Relaxed crystal structures

RhAs (Pnma), relaxed in PBE:
{"group": "Pnma", "cell": {"a": 5.688, "b": 3.649, "c": 6.14}, "sites": [["Rh", "4c", 0.0004, 0.25, 0.1939], ["As", "4c", 0.1951, 0.25, 0.5866]]}

RuAs (Pnma), relaxed in PBE:
{"group": "Pnma", "cell": {"a": 5.747, "b": 3.359, "c": 6.406}, "sites": [["Ru", "4c", 0, 0.25, 0.2033], ["As", "4c", 0.1963, 0.25, 0.5691]]}

Cr3As (Pm-3n), relaxed in PBE:
{"group": "Pm-3n", "cell": {"a": 4.573}, "sites": [["Cr", "6c", 0.25, 0, 0.5], ["As", "2a", 0, 0, 0]]}

Mo5As4 (I4/m), relaxed in PBE:
{"group": "I4/m", "cell": {"a": 9.673, "c": 3.293}, "sites": [["Mo", "2a", 0, 0, 0], ["Mo", "8h", 0.2991, 0.3791, 0], ["As", "8h", 0.0573, 0.2855, 0]]}

VMn2As (Fm-3m), relaxed in PBE:
{"group": "Fm-3m", "cell": {"a": 5.724}, "sites": [["Mn", "8c", 0.25, 0.25, 0.25], ["V", "4b", 0.5, 0.5, 0.5], ["As", "4a", 0, 0, 0]]}

VCr4ReAs2 (P-4m2), relaxed in PBE:
{"group": "P-4m2", "cell": {"a": 4.612, "c": 4.776}, "sites": [["Re", "1a", 0, 0, 0], ["V", "1d", 0, 0, 0.5], ["Cr", "4k", 0.2531, 0.5, 0.249], ["As", "2g", 0, 0.5, 0.7391]]}

Re3As (Pm-3n), no spin, relaxed in PBE:
{"group": "Pm-3n", "cell": {"a": 4.954}, "sites": [["Re", "6c", 0.25, 0, 0.5], ["As", "2a", 0, 0, 0]]}

VRu2As (Fm-3m), relaxed in PBE:
{"group": "Fm-3m", "cell": {"a": 6.07}, "sites": [["Ru", "8c", 0.25, 0.25, 0.25], ["V", "4b", 0.5, 0.5, 0.5], ["As", "4a", 0, 0, 0]]}

Cr5MnAs2 (P-4m2), relaxed in PBE:
{"group": "P-4m2", "cell": {"a": 4.567, "c": 4.579}, "sites": [["Mn", "1a", 0, 0, 0], ["Cr", "1d", 0, 0, 0.5], ["Cr", "4k", 0.25, 0.5, 0.2537], ["As", "2g", 0, 0.5, 0.7551]]}

Cr5MnAs2 (P-4m2), no spin, relaxed in PBE:
{"group": "P-4m2", "cell": {"a": 4.561, "c": 4.569}, "sites": [["Mn", "1a", 0, 0, 0], ["Cr", "1d", 0, 0, 0.5], ["Cr", "4k", 0.2497, 0.5, 0.2534], ["As", "2g", 0, 0.5, 0.7557]]}
